Relaxed structures from a DFT study of NbCl5 adsorbed on fluorinated α-Al2O3(0001), with 15.3 bridging F per nm²

They can include metastable forms and reference structures, such as a clean host or a free molecule. Learned potentials proposed many of the starting structures, and made any amorphous part.

A slab (42 Al, 5 Cl, 42 F, 1 Nb and 42 O atoms), relaxed in r2SCAN+rVV10 with the first 28 atoms held:
132
Lattice="12.5758 0 0 -6.2879 10.891 0 0 0 27" pbc="T T F"
F 10.91 0.639 5
F 1.387 1.123 5.001
F 3.873 1.349 5.001
F 6.419 2.195 5.001
F 9.472 2.679 5
F -0.618 2.905 5
F 1.928 3.751 5
F 4.981 4.235 5
F 7.466 4.461 5
F -2.563 5.307 5
F 0.489 5.791 5
F 2.975 6.017 5
F 5.521 6.863 5
F -4.002 7.347 5
F -1.516 7.573 5
F 1.03 8.419 5.001
F 4.082 8.903 5
F 6.568 9.129 5
F -3.462 9.975 5
F -0.409 10.459 5
F 2.077 10.684 5
Al 5.391 1.038 5.824
Al 0.899 2.593 5.824
Al 8.984 4.149 5.824
Al 4.492 5.705 5.824
Al 0.001 7.261 5.824
Al -4.49 8.817 5.824
Al 3.594 10.373 5.824
Al 2.696 0.519 6.153
Al 10.78 2.075 6.152
Al 6.289 3.631 6.152
Al 1.797 5.186 6.151
Al -2.694 6.742 6.152
Al 5.391 8.298 6.152
Al 0.899 9.854 6.152
O 4.28 0.076 7.066
O 6.778 0.556 7.066
O 9.605 0.924 7.066
O -0.212 1.632 7.066
O 2.287 2.112 7.065
O 5.113 2.48 7.066
O 7.873 3.188 7.066
O 10.371 3.667 7.065
O 0.622 4.036 7.065
O 3.381 4.744 7.065
O 5.88 5.224 7.066
O 8.707 5.592 7.065
O -1.11 6.3 7.065
O 1.389 6.78 7.065
O 4.215 7.148 7.065
O 6.975 7.856 7.065
O -3.103 8.336 7.065
O -0.276 8.704 7.066
O 2.483 9.412 7.066
O 4.982 9.891 7.066
O -4.768 10.259 7.066
Al 0.001 0 7.881
Al 8.085 1.556 7.881
Al 3.594 3.111 7.88
Al -0.898 4.668 7.88
Al 7.187 6.224 7.88
Al 2.696 7.78 7.88
Al -1.796 9.336 7.881
Al 5.391 1.038 8.425
Al 0.898 2.592 8.424
Al 8.983 4.149 8.425
Al 4.494 5.705 8.425
Al 0 7.263 8.424
Al -4.491 8.817 8.425
Al 3.594 10.373 8.425
O 8.361 0.114 9.24
O 11.188 0.483 9.242
O 1.112 0.961 9.241
O 3.871 1.668 9.241
O 6.697 2.039 9.241
O 9.197 2.517 9.242
O -0.621 3.225 9.241
O 2.206 3.593 9.237
O 4.705 4.073 9.242
O 7.463 4.78 9.24
O -2.285 5.15 9.24
O 0.214 5.63 9.239
O 2.971 6.337 9.239
O 5.8 6.706 9.24
O 8.299 7.185 9.24
O -1.52 7.893 9.24
O 1.307 8.26 9.243
O 3.808 8.74 9.24
O 6.565 9.448 9.241
O -3.184 9.818 9.241
O -0.684 10.296 9.242
Al 1.797 5.185 10.147
Al 2.695 0.518 10.162
Al 10.78 2.075 10.163
Al 6.289 3.631 10.162
Al -2.694 6.743 10.16
Al 5.392 8.298 10.162
Al 0.898 9.855 10.162
Al 0 0 10.477
Al 8.085 1.556 10.476
Al 3.594 3.11 10.477
Al -0.898 4.668 10.476
Al 7.188 6.224 10.476
Al 2.697 7.783 10.476
Al -1.795 9.335 10.477
F 7.055 0.402 11.309
F 9.6 1.242 11.31
F -0.484 1.47 11.31
F 2.562 1.957 11.307
F 5.108 2.8 11.312
F 7.6 3.025 11.31
F -1.925 3.514 11.311
F 0.622 4.354 11.302
F 3.106 4.586 11.301
F 6.159 5.069 11.308
F 8.703 5.909 11.308
F -1.382 6.139 11.304
F 1.675 6.619 11.316
F 4.212 7.462 11.306
F 6.702 7.692 11.31
F -2.826 8.18 11.309
F -0.28 9.02 11.31
F 2.213 9.255 11.303
F 5.259 9.736 11.31
F -4.772 10.576 11.31
F -2.281 10.804 11.31
Cl 4.473 5.483 14.1
Cl 0.078 6.01 14.209
Cl 2.009 3.495 14.295
Cl 2.551 7.99 14.322
Nb 2.291 5.736 14.794
Cl 2.343 5.718 17.029

A slab (42 Al, 5 Cl, 42 F, 1 Nb and 42 O atoms), relaxed in r2SCAN+rVV10 with the first 28 atoms held:
132
Lattice="12.5758 0 0 -6.2879 10.891 0 0 0 27" pbc="T T F"
F 10.91 0.639 5
F 1.387 1.123 5.001
F 3.873 1.349 5.001
F 6.419 2.195 5.001
F 9.472 2.679 5
F -0.618 2.905 5
F 1.928 3.751 5
F 4.981 4.235 5
F 7.466 4.461 5
F -2.563 5.307 5
F 0.489 5.791 5
F 2.975 6.017 5
F 5.521 6.863 5
F -4.002 7.347 5
F -1.516 7.573 5
F 1.03 8.419 5.001
F 4.082 8.903 5
F 6.568 9.129 5
F -3.462 9.975 5
F -0.409 10.459 5
F 2.077 10.684 5
Al 5.391 1.038 5.824
Al 0.899 2.593 5.824
Al 8.984 4.149 5.824
Al 4.492 5.705 5.824
Al 0.001 7.261 5.824
Al -4.49 8.817 5.824
Al 3.594 10.373 5.824
Al 2.696 0.518 6.152
Al 10.78 2.075 6.152
Al 6.289 3.631 6.152
Al 1.797 5.186 6.151
Al -2.694 6.742 6.152
Al 5.391 8.298 6.151
Al 0.899 9.854 6.152
O 4.281 0.076 7.065
O 6.779 0.556 7.065
O 9.605 0.924 7.065
O -0.211 1.632 7.065
O 2.287 2.112 7.065
O 5.114 2.48 7.065
O 7.874 3.188 7.065
O 10.372 3.668 7.065
O 0.622 4.036 7.065
O 3.382 4.744 7.065
O 5.88 5.224 7.066
O 8.707 5.591 7.065
O -1.11 6.3 7.065
O 1.389 6.78 7.065
O 4.215 7.147 7.065
O 6.975 7.855 7.065
O -3.102 8.335 7.065
O -0.276 8.703 7.066
O 2.483 9.412 7.065
O 4.982 9.891 7.065
O -4.767 10.259 7.065
Al 0.001 0 7.88
Al 8.086 1.556 7.881
Al 3.594 3.112 7.879
Al -0.897 4.668 7.88
Al 7.188 6.224 7.881
Al 2.696 7.78 7.88
Al -1.796 9.335 7.881
Al 5.392 1.037 8.425
Al 0.899 2.592 8.425
Al 8.984 4.149 8.425
Al 4.494 5.705 8.424
Al 0.001 7.262 8.424
Al -4.49 8.816 8.425
Al 3.594 10.373 8.425
O 8.362 0.112 9.241
O 11.189 0.482 9.241
O 1.113 0.961 9.24
O 3.87 1.667 9.239
O 6.699 2.038 9.239
O 9.198 2.517 9.241
O -0.62 3.225 9.241
O 2.208 3.594 9.24
O 4.705 4.074 9.243
O 7.464 4.78 9.241
O -2.285 5.15 9.241
O 0.214 5.629 9.238
O 2.974 6.334 9.24
O 5.8 6.706 9.24
O 8.299 7.184 9.241
O -1.519 7.892 9.241
O 1.309 8.261 9.241
O 3.808 8.74 9.239
O 6.566 9.448 9.24
O -3.183 9.817 9.241
O -0.683 10.296 9.242
Al 2.696 0.516 10.162
Al 10.781 2.075 10.162
Al 6.291 3.631 10.161
Al 1.797 5.186 10.151
Al -2.694 6.743 10.163
Al 5.392 8.298 10.159
Al 0.9 9.854 10.163
Al 0.001 0 10.476
Al 8.086 1.556 10.476
Al 3.597 3.106 10.473
Al -0.899 4.669 10.476
Al 7.187 6.223 10.477
Al 2.697 7.779 10.476
Al -1.794 9.335 10.477
F 7.057 0.401 11.31
F 9.601 1.242 11.31
F -0.485 1.468 11.309
F 2.564 1.954 11.305
F 5.114 2.791 11.3
F 7.602 3.025 11.309
F -1.924 3.512 11.311
F 0.621 4.356 11.302
F 3.098 4.566 11.322
F 6.156 5.068 11.309
F 8.702 5.909 11.309
F -1.382 6.138 11.309
F 1.672 6.619 11.306
F 4.214 7.465 11.303
F 6.702 7.692 11.309
F -2.825 8.181 11.31
F -0.28 9.021 11.31
F 2.211 9.247 11.31
F 5.26 9.736 11.309
F -4.772 10.576 11.31
F -2.281 10.804 11.309
Cl 0.884 2.793 14.073
Cl 3.854 6.022 14.168
Cl 4.038 2.86 14.363
Cl 0.687 5.943 14.408
Nb 2.36 4.395 14.814
Cl 2.338 4.342 17.051

A slab (42 Al, 5 Cl, 42 F, 1 Nb and 42 O atoms), relaxed in r2SCAN+rVV10 with the first 28 atoms held:
132
Lattice="12.5758 0 0 -6.2879 10.891 0 0 0 27" pbc="T T F"
F 10.91 0.639 5
F 1.387 1.123 5.001
F 3.873 1.349 5.001
F 6.419 2.195 5.001
F 9.472 2.679 5
F -0.618 2.905 5
F 1.928 3.751 5
F 4.981 4.235 5
F 7.466 4.461 5
F -2.563 5.307 5
F 0.489 5.791 5
F 2.975 6.017 5
F 5.521 6.863 5
F -4.002 7.347 5
F -1.516 7.573 5
F 1.03 8.419 5.001
F 4.082 8.903 5
F 6.568 9.129 5
F -3.462 9.975 5
F -0.409 10.459 5
F 2.077 10.684 5
Al 5.391 1.038 5.824
Al 0.899 2.593 5.824
Al 8.984 4.149 5.824
Al 4.492 5.705 5.824
Al 0.001 7.261 5.824
Al -4.49 8.817 5.824
Al 3.594 10.373 5.824
Al 2.696 0.519 6.153
Al 10.78 2.075 6.153
Al 6.289 3.631 6.153
Al 1.797 5.186 6.153
Al -2.694 6.742 6.153
Al 5.39 8.298 6.153
Al 0.899 9.854 6.153
O 4.28 0.076 7.066
O 6.778 0.556 7.066
O 9.605 0.924 7.065
O -0.212 1.632 7.066
O 2.287 2.112 7.066
O 5.113 2.48 7.066
O 7.873 3.188 7.066
O 10.372 3.668 7.066
O 0.622 4.035 7.066
O 3.382 4.744 7.066
O 5.88 5.224 7.066
O 8.707 5.592 7.066
O -1.11 6.3 7.066
O 1.389 6.779 7.065
O 4.215 7.147 7.066
O 6.975 7.856 7.066
O -3.103 8.335 7.066
O -0.276 8.704 7.066
O 2.484 9.412 7.066
O 4.982 9.891 7.066
O -4.767 10.259 7.066
Al 0.001 0 7.881
Al 8.086 1.556 7.88
Al 3.594 3.112 7.882
Al -0.897 4.668 7.882
Al 7.187 6.224 7.882
Al 2.696 7.779 7.881
Al -1.796 9.335 7.881
Al 5.39 1.038 8.425
Al 0.899 2.593 8.425
Al 8.984 4.15 8.425
Al 4.493 5.705 8.426
Al 0.001 7.26 8.425
Al -4.49 8.816 8.426
Al 3.595 10.372 8.425
O 8.362 0.114 9.239
O 11.189 0.482 9.242
O 1.113 0.961 9.242
O 3.871 1.668 9.242
O 6.697 2.038 9.242
O 9.198 2.518 9.24
O -0.621 3.224 9.241
O 2.206 3.594 9.242
O 4.706 4.072 9.242
O 7.464 4.78 9.242
O -2.285 5.15 9.242
O 0.214 5.628 9.241
O 2.973 6.335 9.241
O 5.799 6.706 9.242
O 8.299 7.185 9.242
O -1.519 7.892 9.241
O 1.308 8.261 9.238
O 3.808 8.74 9.242
O 6.565 9.448 9.242
O -3.183 9.818 9.242
O -0.684 10.297 9.24
Al 2.696 0.519 10.162
Al 10.782 2.075 10.161
Al 6.289 3.631 10.164
Al 1.797 5.185 10.162
Al -2.693 6.742 10.164
Al 5.39 8.298 10.163
Al 0.899 9.853 10.154
Al 0.002 0 10.476
Al 8.087 1.558 10.473
Al 3.594 3.112 10.478
Al -0.897 4.668 10.478
Al 7.187 6.224 10.478
Al 2.695 7.777 10.477
Al -1.795 9.335 10.477
F 7.062 0.4 11.31
F 9.601 1.243 11.307
F -0.485 1.468 11.312
F 2.565 1.956 11.311
F 5.109 2.796 11.311
F 7.6 3.023 11.311
F -1.927 3.512 11.31
F 0.618 4.352 11.31
F 3.109 4.581 11.31
F 6.158 5.068 11.311
F 8.702 5.91 11.311
F -1.382 6.137 11.31
F 1.663 6.623 11.305
F 4.209 7.467 11.313
F 6.701 7.693 11.311
F -2.823 8.181 11.312
F -0.277 9.019 11.304
F 2.21 9.252 11.301
F 5.26 9.737 11.312
F -4.772 10.577 11.311
F -2.28 10.804 11.31
Cl 3.348 10.368 14.081
Cl -0.648 10.668 14.202
Cl 1.163 7.982 14.3
Nb 1.353 10.14 15.151
Cl 7.824 1.44 15.907
Cl 1.362 9.352 17.276

A slab (42 Al, 5 Cl, 42 F, 1 Nb and 42 O atoms), relaxed in r2SCAN+rVV10 with the first 28 atoms held:
132
Lattice="12.5758 0 0 -6.2879 10.891 0 0 0 27" pbc="T T F"
F 10.91 0.639 5
F 1.387 1.123 5.001
F 3.873 1.349 5.001
F 6.419 2.195 5.001
F 9.472 2.679 5
F -0.618 2.905 5
F 1.928 3.751 5
F 4.981 4.235 5
F 7.466 4.461 5
F -2.563 5.307 5
F 0.489 5.791 5
F 2.975 6.017 5
F 5.521 6.863 5
F -4.002 7.347 5
F -1.516 7.573 5
F 1.03 8.419 5.001
F 4.082 8.903 5
F 6.568 9.129 5
F -3.462 9.975 5
F -0.409 10.459 5
F 2.077 10.684 5
Al 5.391 1.038 5.824
Al 0.899 2.593 5.824
Al 8.984 4.149 5.824
Al 4.492 5.705 5.824
Al 0.001 7.261 5.824
Al -4.49 8.817 5.824
Al 3.594 10.373 5.824
Al 2.696 0.519 6.153
Al 10.78 2.075 6.152
Al 6.289 3.631 6.153
Al 1.797 5.186 6.152
Al -2.694 6.742 6.152
Al 5.391 8.298 6.152
Al 0.899 9.854 6.153
O 4.28 0.076 7.066
O 6.779 0.556 7.066
O 9.605 0.924 7.066
O -0.212 1.632 7.066
O 2.287 2.112 7.066
O 5.114 2.48 7.066
O 7.873 3.188 7.066
O 10.372 3.668 7.066
O 0.622 4.036 7.066
O 3.381 4.744 7.066
O 5.88 5.224 7.066
O 8.706 5.592 7.066
O -1.11 6.3 7.066
O 1.389 6.779 7.066
O 4.215 7.147 7.066
O 6.975 7.855 7.066
O -3.103 8.335 7.066
O -0.276 8.703 7.066
O 2.483 9.412 7.066
O 4.981 9.891 7.066
O -4.767 10.259 7.066
Al 0.001 0 7.882
Al 8.086 1.557 7.88
Al 3.594 3.112 7.882
Al -0.897 4.668 7.88
Al 7.187 6.224 7.882
Al 2.696 7.779 7.881
Al -1.796 9.335 7.882
Al 5.391 1.037 8.426
Al 0.9 2.593 8.425
Al 8.983 4.15 8.425
Al 4.492 5.705 8.426
Al 0.001 7.261 8.426
Al -4.49 8.817 8.426
Al 3.594 10.371 8.426
O 8.362 0.113 9.243
O 11.189 0.482 9.241
O 1.112 0.961 9.242
O 3.87 1.669 9.242
O 6.697 2.038 9.243
O 9.196 2.517 9.239
O -0.62 3.224 9.241
O 2.205 3.594 9.243
O 4.705 4.073 9.243
O 7.463 4.78 9.243
O -2.286 5.15 9.242
O 0.214 5.628 9.243
O 2.972 6.335 9.242
O 5.798 6.706 9.242
O 8.299 7.185 9.243
O -1.519 7.891 9.243
O 1.307 8.261 9.242
O 3.807 8.739 9.242
O 6.565 9.447 9.241
O -3.182 9.817 9.241
O -0.683 10.296 9.243
Al 2.697 0.518 10.163
Al 10.78 2.075 10.155
Al 6.288 3.631 10.165
Al 1.797 5.186 10.164
Al -2.694 6.742 10.165
Al 5.39 8.297 10.164
Al 0.899 9.854 10.164
Al 8.084 1.557 10.476
Al 3.593 3.111 10.478
Al -0.898 4.668 10.476
Al 7.187 6.224 10.478
Al 2.696 7.778 10.476
Al -1.795 9.335 10.478
Al -6.285 10.888 10.478
F 7.061 0.4 11.314
F 9.602 1.249 11.307
F -0.489 1.465 11.31
F 2.563 1.956 11.312
F 5.108 2.799 11.312
F 7.6 3.025 11.311
F -1.929 3.511 11.307
F 0.616 4.354 11.312
F 3.107 4.579 11.313
F 6.158 5.069 11.312
F 8.702 5.91 11.312
F -1.384 6.135 11.312
F 1.667 6.623 11.312
F 4.209 7.466 11.313
F 6.7 7.693 11.312
F -2.824 8.18 11.312
F -0.281 9.022 11.312
F 2.209 9.246 11.312
F 5.257 9.736 11.308
F -4.767 10.571 11.303
F -2.28 10.804 11.31
Cl 3.455 10.538 14.044
Cl -0.383 2.867 14.215
Cl -5.911 10.62 14.358
Nb 11.186 1.037 15.125
Cl 9.386 2.372 15.741
Cl 11.667 0.551 17.281

The free adsorbate (5 Cl and 1 Nb atoms), relaxed in r2SCAN+rVV10:
6
pbc="F F F"
Nb 0 0 -0.001
Cl 1.923 -0.223 -1.191
Cl -1.978 0.245 -1.091
Cl 0.051 -0.021 2.271
Cl 0.28 2.306 0.02
Cl -0.275 -2.308 -0.008
